Relaxed structures from a DFT study of an N vacancy near the interface of SiO2 on the polar faces of GaN

They can include metastable forms and reference structures, such as a clean host or a free molecule. Learned potentials proposed many of the starting structures, and made any amorphous part.

A reaction's end (Ga79H8N74O73Si33, charge +1), relaxed in HSE06:
267
Lattice="11.4786 0 0 -0.4415 11.4701 0 0.483 -0.349 25.1699" pbc="T T T"
N 2.318 8.89 0.447
N 8.475 7.247 0.519
N 4.615 11.159 0.607
N 9.4 4.226 0.712
N 3.243 5.778 0.723
N 0.136 6.521 0.73
N 5.43 8.06 0.694
N 6.266 4.926 0.751
N 10.73 9.607 0.835
N 1.909 0.502 0.864
N 10.334 1.231 0.914
N 7.217 1.969 0.902
N 1.032 3.514 0.858
N 7.741 10.395 0.854
N 4.132 2.769 0.972
Ga 4.092 9.396 1.212
Ga 3.743 0.928 1.343
Ga 8.032 5.475 1.263
Ga 1.899 7.105 1.261
Ga 10.273 7.779 1.251
Ga 7.218 8.591 1.323
Ga 1.049 10.131 1.321
Ga 6.778 0.157 1.378
Ga 8.997 2.474 1.434
Ga 2.785 4.043 1.437
Ga 11.142 4.781 1.363
Ga 5.018 6.25 1.367
Ga 0.584 1.75 1.497
Ga 5.902 3.232 1.522
Ga 9.475 10.933 1.491
N 1.924 7.096 3.247
N 10.275 7.825 3.247
N 4.118 9.366 3.221
N 6.78 0.169 3.347
N 3.708 0.939 3.331
N 11.173 4.772 3.326
N 8.085 5.542 3.262
N 5.012 6.307 3.313
N 7.216 8.583 3.282
N 1.048 10.117 3.288
N 0.609 1.731 3.422
N 8.979 2.485 3.391
N 5.899 3.239 3.438
N 2.793 4.031 3.376
N 9.443 10.894 3.419
Ga 1.94 0.43 3.946
Ga 3.242 5.828 3.94
Ga 0.148 6.574 3.888
Ga 8.533 7.308 3.927
Ga 5.44 8.099 3.911
Ga 2.377 8.86 3.921
Ga 10.766 9.589 3.937
Ga 4.573 11.126 3.947
Ga 10.316 1.218 4.012
Ga 7.221 1.947 4.002
Ga 4.115 2.73 3.983
Ga 1.025 3.526 3.993
Ga 9.403 4.285 3.954
Ga 6.339 5.047 3.967
Ga 7.662 10.362 3.959
N 1.931 0.44 5.905
N 7.215 1.964 5.947
N 4.121 2.748 5.938
N 1.03 3.521 5.936
N 9.41 4.286 5.914
N 6.332 5.053 5.923
N 3.262 5.83 5.894
N 0.161 6.579 5.866
N 8.539 7.321 5.904
N 5.462 8.101 5.895
N 2.388 8.87 5.891
N 10.777 9.609 5.898
N 7.669 10.368 5.924
N 4.583 11.137 5.921
N 10.322 1.212 5.966
Ga 3.692 0.95 6.518
Ga 0.627 1.724 6.544
Ga 8.981 2.494 6.532
Ga 5.899 3.265 6.536
Ga 2.799 4.054 6.517
Ga 11.181 4.803 6.518
Ga 1.926 7.087 6.51
Ga 10.311 7.839 6.514
Ga 1.057 10.134 6.529
Ga 9.444 10.874 6.53
Ga 6.795 0.176 6.553
Ga 8.087 5.543 6.557
Ga 5.019 6.328 6.559
Ga 7.221 8.595 6.55
Ga 4.148 9.359 6.558
N 6.816 0.182 8.52
N 3.696 0.968 8.473
N 0.648 1.729 8.524
N 8.975 2.487 8.476
N 5.902 3.279 8.497
N 2.792 4.083 8.455
N 11.176 4.807 8.472
N 8.077 5.526 8.532
N 5.038 6.337 8.543
N 1.934 7.094 8.457
N 10.299 7.858 8.481
N 7.244 8.591 8.544
N 4.173 9.363 8.55
N 1.071 10.15 8.497
N 9.46 10.873 8.488
Ga 10.314 1.212 9.028
Ga 4.101 2.791 9.027
Ga 1.973 0.44 9.147
Ga 7.212 1.99 9.116
Ga 1.044 3.563 9.085
Ga 9.43 4.252 9.112
Ga 0.167 6.598 9.078
Ga 8.561 7.299 9.09
Ga 2.366 8.853 9.113
Ga 10.798 9.623 9.145
Ga 4.59 11.193 9.082
Ga 6.307 5.037 9.211
Ga 3.256 5.841 9.157
Ga 5.508 8.087 9.212
Ga 7.713 10.375 9.167
H 8.518 7.08 10.813
N 4.048 2.841 10.915
N 10.342 1.227 10.95
N 0.159 6.628 10.979
N 7.18 2.019 11.089
N 1.004 3.565 11.063
N 9.431 4.205 11.056
N 3.27 5.859 11.082
N 2.385 8.875 11.063
N 10.875 9.643 11.095
N 7.769 10.426 11.119
N 4.565 11.237 11.053
N 2.005 0.491 11.255
N 6.26 5.027 11.264
N 5.497 8.14 11.275
Ga 0.601 1.757 11.405
Ga 4.112 9.444 11.439
Ga 6.803 0.254 11.698
Ga 3.799 1.132 11.704
Ga 9.002 2.408 11.697
Ga 5.754 3.17 11.705
Ga 2.778 4.088 11.745
Ga 11.175 4.87 11.659
Ga 9.57 10.927 11.705
Ga 8.06 5.291 11.786
Ga 1.933 7.074 11.794
Ga 10.57 7.912 11.865
Ga 1.128 10.142 11.879
Ga 4.931 6.339 11.995
Ga 6.925 9.057 12.186
H 9.623 7.857 13.056
O 4.93 2.017 13.167
O 6.083 10.743 13.232
H 2.776 3.962 13.267
H 1.741 7 13.303
O 10.616 -0.109 13.37
O 8.847 1.859 13.413
O 11.129 5.354 13.393
O 8.457 5.512 13.476
O 1.384 9.67 13.606
O 4.753 6.379 13.806
O 7.473 8.813 13.891
Si 9.653 0.782 14.324
Si 9.836 5.392 14.329
Si 6.939 10.211 14.559
Si 4.917 2.401 14.787
O 6.072 3.556 14.875
Si 2.265 9.434 14.928
O 3.369 10.636 14.945
O 3.103 8.048 14.957
O 8.11 11.235 14.966
Si 3.869 6.632 15.146
O 3.447 2.892 15.243
O 9.848 4.038 15.194
O 2.753 5.438 15.31
O 10.541 1.531 15.449
O 9.808 6.651 15.361
O 5.345 1.122 15.664
O 0.875 3.443 15.707
O 5.848 10.117 15.735
Si 2.405 3.967 15.904
Si 10.805 3.033 16.012
O 7.45 5.689 15.998
Si 4.538 11.043 15.991
Si 6.794 4.2 16.195
O 1.397 9.509 16.266
Si 8.609 6.777 16.436
O 4.752 6.708 16.541
O 8.215 8.352 16.637
O 7.819 3.121 16.8
O 10.411 9.835 16.894
O 5.595 4.37 17.268
O 2.61 4.018 17.481
Si 8.951 9.513 17.517
Si 0.414 9.559 17.518
O 4.037 10.823 17.496
O 10.303 3.093 17.568
O 7.976 10.787 17.72
Si 5.244 5.845 17.852
O 9.118 6.319 17.899
Si 8.76 3.031 18.126
O 0.482 8.148 18.327
O 0.853 10.775 18.512
O 6.589 6.31 18.677
O 8.483 1.653 18.9
Si 2.694 4.787 18.885
O 4.034 5.707 18.905
Si 4.756 -0.22 19.037
Si 7.903 0.156 19.025
O 9.313 9.061 19.029
O 6.314 0.146 19.139
O 8.326 4.231 19.138
O 1.415 5.748 19.106
Si 8.116 5.843 19.081
O 3.93 1.142 19.316
Si 0.953 7.224 19.574
O 2.772 3.594 19.949
O 3.898 10.006 20
Si 1.106 -0.213 20.058
Si 3.048 2.057 20.324
O 2.242 7.922 20.254
O 1.598 1.301 20.355
Si 9.366 10.001 20.357
O 8.035 10.907 20.364
O 10.586 11.055 20.421
O 8.575 6.517 20.47
O 11.206 7.025 20.636
Si 2.775 9.289 20.932
O 1.524 10.306 21.032
Si 9.752 7.277 21.288
O 9.486 8.865 21.477
O 3.908 2.203 21.684
O 5.357 0.082 22.33
O 3.213 8.911 22.454
Si 4.826 1.512 22.802
O 9.651 6.729 22.834
O 5.733 8.996 23.413
O 4.944 4.529 23.502
O 6.036 2.284 23.562
O 9.798 2.257 23.637
O 11.086 4.61 23.559
O 2.35 5.086 23.572
O 1.11 7.684 23.553
O 8.38 4.435 23.655
O 6.985 6.597 23.668
O 7.808 -0.219 23.821
O 1.144 1.216 23.756
O 4.29 6.956 23.823
Si 2.294 8.722 23.791
O 8.337 8.663 23.84
Ga 5.622 10.739 23.763
O 9.929 10.679 23.841
Ga 0.779 5.924 23.933
Si 8.539 7.077 23.948
O 1.68 10.233 23.886
O 3.723 1.058 23.971
Ga 6.617 4.039 23.958
Ga 10.876 0.92 24.103
Si 9.811 3.796 24.056
Si 3.798 5.426 24.094
Si 5.752 7.598 24.092
Si 2.336 0.308 24.275
Si 8.464 10.196 24.253
H 7.677 1.587 25.047
H 1.525 3.111 25.006
H 11.159 9.378 24.99
H 4.696 2.44 25.127
